Relaxed structures: VCuI2F

In VCuI2F, every Cu atom was replaced by Li or Ni. Each began in the structure of VCuI2F, and the atoms and the lattice relaxed within its symmetry.

VLiI2F (C2/m), held on the lattice of VCuI2F, spin-polarized, relaxed in PBEsol:
{"group": "C2/m", "cell": {"a": 7.926, "b": 7.531, "c": 7.691, "beta": 102.06}, "sites": [["F", "4i", 0.25, 0, 0.9999], ["I", "8j", 0.0966, 0.25, 0.2702], ["Li", "2c", 0, 0, 0.5], ["Li", "2d", 0, 0.5, 0.5], ["V", "2a", 0, 0, 0], ["V", "2b", 0, 0.5, 0]]}
